Relaxed surfaces of Sc2Hf3N4 (C2/m)

Miller indices refer to the conventional cell with roughly a = 10.6 Å, b = 3.2 Å, c = 7.8 Å, beta = 119.5°. A slab's termination, or an adsorbate's site, needn't be the most stable one. Unless it was free, the lattice is the bulk crystal's, which may come from another functional.

A (31-2) slab (12 Hf, 16 N and 8 Sc atoms), relaxed in r2SCAN:
36
Lattice="7.0692 0 0 -0.0725 7.182 0 0 0 21.9554" pbc="T T F"
N 3.513 3.646 7.532
Hf 5.543 4.432 7.53
N 0.623 5.054 7.541
N 4.888 6.468 7.457
N 2.087 0.707 7.589
Sc 4.158 1.435 7.621
Sc 1.436 2.937 7.642
Hf 2.769 5.745 7.698
Hf -0.031 7.098 7.678
N 4.214 1.447 9.802
N 1.382 2.859 9.832
N 2.745 5.762 9.795
Hf 4.874 6.498 9.787
N -0.068 7.181 9.813
Hf 2.117 0.733 9.875
Hf 6.34 2.116 9.897
Sc 3.492 3.588 9.868
Sc 0.652 5.017 9.891
N 2.101 0.726 12.123
Hf 4.212 1.469 12.058
Hf 1.366 2.852 12.08
N 3.479 3.586 12.142
Sc 2.758 5.75 12.064
Sc 6.988 7.179 12.087
N 6.338 2.139 12.153
Hf 5.606 4.269 12.169
N 0.665 5.005 12.16
Sc 2.047 0.648 14.313
Sc 6.394 2.151 14.335
Hf 3.441 3.669 14.278
Hf 0.642 5.022 14.258
N 1.396 2.878 14.367
N 2.787 5.713 14.415
Hf 4.936 6.335 14.426
N 6.967 7.121 14.424
N 5.591 4.299 14.498

A (31-2) slab with O added as an adsorbate (12 Hf, 16 N, 1 O and 8 Sc atoms), relaxed in r2SCAN with the first 18 atoms held:
37
Lattice="7.0692 0 0 -0.0725 7.182 0 0 0 21.9554" pbc="T T F"
N 4.888 6.468 6.207
N 2.087 0.707 6.339
N 3.513 3.646 6.282
Hf 5.543 4.432 6.28
N 0.623 5.054 6.291
Sc 4.158 1.435 6.371
Sc 1.436 2.937 6.392
Hf 2.769 5.745 6.448
Hf -0.031 7.098 6.428
N 2.745 5.762 8.545
Hf 4.874 6.498 8.537
Hf 2.117 0.733 8.625
N 4.214 1.447 8.552
Hf 6.34 2.116 8.647
N 1.382 2.859 8.582
Sc 3.492 3.588 8.618
Sc 0.652 5.017 8.641
N -0.068 7.181 8.563
Hf 4.226 1.481 10.787
Hf 1.365 2.855 10.827
Sc 2.758 5.738 10.8
Sc 6.987 7.164 10.82
N 2.114 0.724 10.892
N 6.334 2.147 10.928
N 3.486 3.561 10.912
Hf 5.606 4.307 10.908
N 0.676 5.012 10.923
Sc 2.082 0.673 13.038
Hf 3.468 3.657 13.012
Hf 0.642 5.031 13.017
O 4.213 1.422 13.102
Sc 6.378 2.144 13.064
N 1.408 2.884 13.122
N 2.789 5.724 13.177
Hf 4.921 6.367 13.162
N 6.968 7.133 13.185
N 5.596 4.307 13.255
